Relaxed surfaces of TeSe26Mg27 (F-43m)

Miller indices refer to the conventional cell with roughly a = 17.8 Å. A slab's termination, or an adsorbate's site, needn't be the most stable one. Unless it was free, the lattice is the bulk crystal's, which may come from another functional.

A (110) slab (54 Mg, 52 Se and 2 Te atoms), relaxed in r2SCAN with the first 36 atoms held:
108
Lattice="12.6552 0 0 0 17.8972 0 0 0 24.8985" pbc="T T F"
Te 0 0 11.411
Mg 6.328 1.495 11.411
Mg 2.233 1.579 11.411
Mg 10.422 1.579 11.411
Se 0 5.968 11.411
Se 4.22 5.965 11.411
Se 8.435 5.965 11.411
Mg 2.111 7.456 11.411
Mg 6.328 7.454 11.411
Mg 10.544 7.456 11.411
Se 0 11.929 11.411
Se 4.219 11.932 11.411
Se 8.436 11.932 11.411
Mg 2.109 13.417 11.411
Mg 6.328 13.423 11.411
Mg 10.547 13.417 11.411
Se 4.251 17.889 11.411
Se 8.404 17.889 11.411
Se 2.12 3.006 13.542
Se 6.328 2.984 13.519
Se 10.536 3.006 13.542
Mg 0 4.48 13.52
Mg 4.221 4.474 13.518
Mg 8.434 4.474 13.518
Se 2.108 8.949 13.519
Se 10.548 8.949 13.519
Se 6.328 8.957 13.488
Mg 0 10.441 13.522
Mg 4.214 10.44 13.516
Mg 8.441 10.44 13.516
Se 2.131 14.891 13.531
Se 6.328 14.914 13.52
Se 10.524 14.891 13.531
Mg 4.222 16.406 13.524
Mg 8.433 16.406 13.524
Mg 0 16.318 13.644
Se 0 17.829 7.017
Se 0 5.89 7.099
Se 4.224 5.915 7.081
Se 8.431 5.915 7.081
Se 0 11.815 7.091
Se 4.233 11.804 7.086
Se 8.422 11.804 7.086
Se 4.216 17.815 7.114
Se 8.439 17.815 7.114
Mg 2.101 1.13 7.634
Mg 6.328 1.134 7.636
Mg 10.555 1.13 7.634
Mg 2.107 7.111 7.615
Mg 6.328 7.138 7.6
Mg 10.548 7.111 7.615
Mg 2.123 13.014 7.601
Mg 6.328 13.041 7.62
Mg 10.532 13.014 7.601
Mg 0 16.339 9.083
Mg 0 4.511 9.245
Mg 4.234 4.534 9.221
Mg 8.421 4.534 9.221
Mg 4.22 16.421 9.243
Mg 8.436 16.421 9.243
Se 2.131 3.044 9.295
Se 6.328 3.021 9.325
Se 10.525 3.044 9.295
Se 2.11 8.974 9.331
Se 6.328 8.975 9.336
Se 10.546 8.974 9.331
Mg 0 10.46 9.251
Mg 4.22 10.46 9.252
Mg 8.435 10.46 9.252
Se 2.128 14.896 9.289
Se 6.328 14.924 9.316
Se 10.527 14.896 9.289
Se 4.217 0.024 15.609
Se 8.438 0.024 15.609
Se 0 5.992 15.602
Se 4.217 5.999 15.59
Se 8.438 5.999 15.59
Se 4.223 11.949 15.606
Se 8.432 11.949 15.606
Se 0 11.966 15.601
Se 0 0.01 15.678
Mg 2.107 1.516 15.695
Mg 6.328 1.52 15.683
Mg 10.548 1.516 15.695
Mg 2.106 7.486 15.682
Mg 6.328 7.484 15.661
Mg 10.549 7.486 15.682
Mg 2.12 13.441 15.691
Mg 10.536 13.441 15.691
Mg 6.328 13.45 15.687
Mg 0 4.124 17.31
Mg 4.22 4.133 17.299
Mg 8.435 4.133 17.299
Mg 0 10.09 17.296
Mg 4.216 16.046 17.31
Mg 8.439 16.046 17.31
Mg 4.137 10.134 17.363
Mg 8.519 10.134 17.363
Mg 0 16.031 17.374
Se 2.113 2.911 17.829
Se 6.328 2.909 17.819
Se 10.542 2.911 17.829
Se 2.072 8.847 17.836
Se 10.583 8.847 17.836
Se 2.119 14.809 17.844
Se 6.328 14.832 17.828
Se 10.536 14.809 17.844
Te 6.328 8.772 18.134

A (110) slab (54 Mg, 52 Se and 2 Te atoms), relaxed in r2SCAN:
108
Lattice="12.6552 0 0 0 17.8972 0 0 0 25.1142" pbc="T T F"
Se 2.143 3.103 7.119
Se 10.512 3.103 7.119
Se 2.173 14.724 7.119
Se 10.482 14.724 7.119
Se 6.328 3.047 7.159
Se 2.11 8.941 7.207
Se 6.328 8.941 7.189
Se 10.545 8.941 7.207
Se 6.328 14.84 7.18
Mg 0 15.861 7.523
Mg 0 4.232 7.722
Mg 4.243 4.3 7.697
Mg 8.412 4.3 7.697
Mg 4.212 16.047 7.703
Mg 8.443 16.047 7.703
Mg 0 10.144 7.756
Mg 4.221 10.145 7.754
Mg 8.435 10.145 7.754
Mg 2.232 1.678 9.222
Mg 10.423 1.678 9.222
Te 0 0.061 9.258
Mg 6.328 1.592 9.253
Mg 2.107 7.564 9.348
Mg 6.328 7.583 9.341
Mg 10.548 7.564 9.348
Mg 2.126 13.452 9.325
Mg 6.328 13.48 9.33
Mg 10.529 13.452 9.325
Se 4.245 0.07 9.367
Se 8.41 0.07 9.367
Se 0 6.08 9.458
Se 4.226 6.1 9.471
Se 8.429 6.1 9.471
Se 0 12 9.479
Se 4.233 11.983 9.492
Se 8.422 11.983 9.492
Se 2.117 3.075 11.423
Se 6.328 3.063 11.421
Se 10.538 3.075 11.423
Se 2.133 14.964 11.449
Se 10.522 14.964 11.449
Se 2.107 9.028 11.512
Se 6.328 9.02 11.511
Se 10.549 9.028 11.512
Se 6.328 14.989 11.455
Mg 4.222 16.493 11.51
Mg 8.433 16.493 11.51
Mg 0 4.566 11.551
Mg 4.219 4.561 11.552
Mg 8.436 4.561 11.552
Mg 0 10.521 11.604
Mg 4.22 10.509 11.617
Mg 8.435 10.509 11.617
Mg 0 16.409 11.565
Mg 2.108 1.561 13.497
Mg 6.328 1.572 13.51
Mg 10.547 1.561 13.497
Mg 6.328 7.46 13.55
Se 0 0.072 13.603
Se 4.221 0.08 13.603
Se 8.434 0.08 13.603
Mg 2.105 7.544 13.604
Mg 10.55 7.544 13.604
Mg 2.109 13.51 13.562
Mg 6.328 13.515 13.564
Mg 10.546 13.51 13.562
Se 0 6.04 13.66
Se 4.195 6.015 13.665
Se 8.461 6.015 13.665
Se 0 12.012 13.694
Se 4.211 12.024 13.691
Se 8.444 12.024 13.691
Se 2.095 3.035 15.622
Se 10.561 3.035 15.622
Se 6.328 3.051 15.636
Se 2.102 15.048 15.643
Se 10.553 15.048 15.643
Se 2.082 9.019 15.748
Se 10.573 9.019 15.748
Se 6.328 15.029 15.656
Mg 0 4.531 15.785
Mg 4.202 4.503 15.789
Mg 8.454 4.503 15.789
Mg 0 16.532 15.773
Mg 4.221 16.512 15.766
Mg 8.434 16.512 15.766
Te 6.328 9.01 15.857
Mg 0 10.54 15.862
Mg 4.096 10.626 15.892
Mg 8.559 10.626 15.892
Mg 2.107 1.196 17.361
Mg 6.328 1.195 17.358
Mg 10.548 1.196 17.361
Mg 2.116 7.099 17.411
Mg 10.539 7.099 17.411
Mg 2.085 13.248 17.418
Mg 6.328 13.181 17.392
Mg 10.571 13.248 17.418
Mg 6.328 6.913 17.591
Se 0 5.891 17.935
Se 0 17.889 17.925
Se 4.218 17.89 17.907
Se 8.437 17.89 17.907
Se 4.154 5.776 17.996
Se 8.501 5.776 17.996
Se 0 11.996 17.955
Se 4.184 12.051 17.996
Se 8.471 12.051 17.996

A (331) slab (81 Mg, 78 Se and 3 Te atoms), relaxed in r2SCAN with the first 54 atoms held:
162
Lattice="12.6552 0 0 6.3276 27.5814 0 0 0 25.7281" pbc="T T F"
Mg 12.655 0.854 11.266
Mg 4.222 0.967 11.362
Mg 8.433 0.967 11.362
Mg 6.328 10.158 11.367
Mg 10.544 10.16 11.367
Mg 14.766 10.16 11.367
Mg 8.433 19.357 11.371
Mg 16.877 19.357 11.371
Mg 12.655 19.298 11.507
Se 4.22 8.709 11.709
Se 8.435 8.709 11.709
Se 12.655 8.712 11.708
Se 6.328 17.903 11.708
Se 10.524 17.884 11.724
Se 14.786 17.884 11.724
Se 8.459 27.073 11.704
Se 12.655 27.097 11.709
Se 16.852 27.073 11.704
Mg 2.233 4.44 12.715
Mg 6.328 4.358 12.734
Mg 10.422 4.44 12.715
Mg 4.214 13.548 12.732
Mg 8.441 13.548 12.732
Mg 12.655 13.55 12.737
Mg 6.328 22.743 12.733
Mg 10.542 22.743 12.739
Mg 14.769 22.743 12.739
Se 6.328 12.098 13.044
Se 4.251 2.895 13.079
Se 8.404 2.895 13.079
Te 12.655 2.903 13.077
Se 10.548 12.097 13.076
Se 14.763 12.097 13.076
Se 8.435 21.291 13.079
Se 12.655 21.306 13.107
Se 16.875 21.291 13.079
Mg 4.221 7.742 14.101
Mg 8.434 7.742 14.101
Mg 12.655 7.747 14.102
Mg 6.328 16.942 14.103
Mg 10.549 16.937 14.106
Mg 14.762 16.937 14.106
Mg 8.436 26.124 14.105
Mg 12.655 26.13 14.104
Mg 16.874 26.124 14.105
Se 6.328 6.291 14.444
Se 4.208 15.502 14.419
Se 8.447 15.502 14.419
Se 12.655 15.486 14.447
Se 6.328 24.676 14.446
Se 10.546 24.678 14.446
Se 14.764 24.678 14.446
Se 2.12 6.318 14.462
Se 10.536 6.318 14.462
Se 12.655 7.528 7.496
Se 4.228 7.552 7.463
Se 8.428 7.552 7.463
Se 10.487 16.565 7.472
Se 14.823 16.565 7.472
Se 6.328 16.683 7.491
Se 8.447 25.885 7.482
Se 12.655 25.928 7.496
Se 16.864 25.885 7.482
Mg 12.655 17.712 7.621
Mg 6.328 8.809 7.725
Mg 4.213 17.917 7.75
Mg 8.442 17.917 7.75
Mg 6.328 27.125 7.699
Mg 2.108 8.772 7.76
Mg 10.548 8.772 7.76
Mg 10.539 27.161 7.782
Mg 14.772 27.161 7.782
Te 12.655 20.247 8.629
Se 12.655 1.86 8.747
Se 4.203 1.9 8.83
Se 8.452 1.9 8.83
Se 6.328 11.105 8.811
Se 10.546 11.092 8.814
Se 14.764 11.092 8.814
Se 8.408 20.241 8.805
Se 16.902 20.241 8.805
Mg 10.436 21.67 9.116
Mg 14.875 21.67 9.116
Mg 6.328 3.198 9.19
Mg 4.216 12.408 9.17
Mg 8.44 12.408 9.17
Mg 12.655 12.4 9.182
Mg 6.328 21.57 9.177
Mg 2.074 3.163 9.309
Mg 10.581 3.163 9.309
Mg 4.243 6.838 9.958
Mg 8.412 6.838 9.958
Mg 12.655 6.813 9.998
Mg 6.328 16.003 9.998
Mg 10.538 15.987 10.009
Mg 14.773 15.987 10.009
Mg 8.433 25.191 9.985
Mg 12.655 25.207 9.988
Mg 16.877 25.191 9.985
Se 2.137 5.412 10.271
Se 6.328 5.378 10.297
Se 10.518 5.412 10.271
Se 4.227 14.565 10.314
Se 8.429 14.565 10.314
Se 12.655 14.57 10.309
Se 6.328 23.747 10.291
Se 10.542 23.785 10.323
Se 14.769 23.785 10.323
Mg 6.328 11.181 15.613
Mg 10.555 11.234 15.649
Mg 14.756 11.234 15.649
Mg 8.436 20.414 15.647
Mg 16.875 20.414 15.647
Se 2.131 0.513 15.722
Se 6.328 0.534 15.693
Se 10.524 0.513 15.722
Mg 4.223 2.025 15.665
Mg 8.432 2.025 15.665
Se 4.201 9.741 15.65
Se 8.455 9.741 15.65
Se 12.655 9.744 15.674
Se 6.328 18.938 15.667
Se 10.551 18.951 15.653
Se 14.759 18.951 15.653
Mg 12.655 20.432 15.652
Mg 12.655 1.943 15.854
Mg 6.328 5.268 17.039
Mg 4.134 14.525 17.05
Mg 8.521 14.525 17.05
Mg 12.655 14.486 17.042
Mg 6.328 23.635 17.042
Mg 10.554 23.629 17.045
Mg 14.756 23.629 17.045
Mg 2.116 5.27 17.058
Mg 10.539 5.27 17.058
Se 4.22 3.895 17.247
Se 8.435 3.895 17.247
Se 10.577 13.096 17.245
Se 14.734 13.096 17.245
Se 8.438 22.274 17.243
Se 16.872 22.274 17.243
Se 12.655 3.912 17.308
Se 12.655 22.258 17.28
Te 6.328 12.984 17.569
Mg 4.22 8.337 17.806
Mg 8.435 8.337 17.806
Mg 12.655 8.321 17.818
Mg 6.328 17.522 17.817
Mg 10.565 17.58 17.822
Mg 14.746 17.58 17.822
Mg 8.46 26.641 17.845
Mg 16.85 26.641 17.845
Mg 12.655 26.672 17.825
Se 2.115 7.323 18.589
Se 6.328 7.318 18.571
Se 10.54 7.323 18.589
Se 12.655 16.536 18.587
Se 4.193 16.572 18.59
Se 8.462 16.572 18.59
Se 10.565 25.646 18.623
Se 14.745 25.646 18.623
Se 6.328 25.671 18.6
